Relaxed crystal structures

Zn2BeS3 (Cmc21), relaxed in HSE06:
{"group": "Cmc2_1", "cell": {"a": 11.08, "b": 6.402, "c": 6.046}, "sites": [["Zn", "8b", 0.1624, 0.1704, 0], ["Be", "4a", 0, 0.3413, 0.5031], ["S", "4a", 0, 0.3585, 0.149], ["S", "8b", 0.1544, 0.1797, 0.6129]]}

Mg2BeS3 (Cmc21), relaxed in HSE06:
{"group": "Cmc2_1", "cell": {"a": 11.535, "b": 6.654, "c": 6.101}, "sites": [["Mg", "8b", 0.1615, 0.1726, 0], ["Be", "4a", 0, 0.3439, 0.4971], ["S", "4a", 0, 0.3688, 0.1474], ["S", "8b", 0.1502, 0.1837, 0.5987]]}

Li2AgI3 (Cmc21), relaxed in HSE06:
{"group": "Cmc2_1", "cell": {"a": 13.731, "b": 7.92, "c": 7.474}, "sites": [["Li", "8b", 0.1678, 0.1654, 0], ["Ag", "4a", 0, 0.3299, 0.4986], ["I", "4a", 0, 0.3249, 0.1151], ["I", "8b", 0.171, 0.1629, 0.6285]]}

Li2CuI3 (Cmc21), relaxed in HSE06:
{"group": "Cmc2_1", "cell": {"a": 13.38, "b": 7.717, "c": 7.26}, "sites": [["Li", "8b", 0.165, 0.1677, 0], ["Cu", "4a", 0, 0.3376, 0.4986], ["I", "4a", 0, 0.3439, 0.134], ["I", "8b", 0.1614, 0.1729, 0.619]]}

Li3I2Br (Cmc21), relaxed in HSE06:
{"group": "Cmc2_1", "cell": {"a": 13.306, "b": 7.626, "c": 7.133}, "sites": [["I", "8b", 0.1634, 0.1725, 0], ["Br", "4a", 0, 0.3382, 0.5006], ["Li", "4a", 0, 0.3552, 0.1429], ["Li", "8b", 0.1564, 0.1761, 0.6107]]}

Li3I2Br (Cmc21), relaxed in HSEsol:
{"group": "Cmc2_1", "cell": {"a": 13.184, "b": 7.554, "c": 7.025}, "sites": [["I", "8b", 0.1634, 0.173, 0], ["Br", "4a", 0, 0.3379, 0.5009], ["Li", "4a", 0, 0.3559, 0.1425], ["Li", "8b", 0.1564, 0.1757, 0.6089]]}

CdBe2S3 (Cmc21), relaxed in HSE06:
{"group": "Cmc2_1", "cell": {"a": 10.985, "b": 6.345, "c": 5.94}, "sites": [["Be", "8b", 0.1732, 0.1585, 0], ["Cd", "4a", 0, 0.3211, 0.5052], ["S", "4a", 0, 0.284, 0.0803], ["S", "8b", 0.1924, 0.1441, 0.6426]]}

ZnBe2SeS2 (Cmc21), relaxed in HSE06:
{"group": "Cmc2_1", "cell": {"a": 10.948, "b": 6.255, "c": 5.914}, "sites": [["Be", "8b", 0.177, 0.1566, 0], ["Zn", "4a", 0, 0.314, 0.5188], ["Se", "4a", 0, 0.3031, 0.1071], ["S", "8b", 0.1828, 0.1533, 0.6396]]}
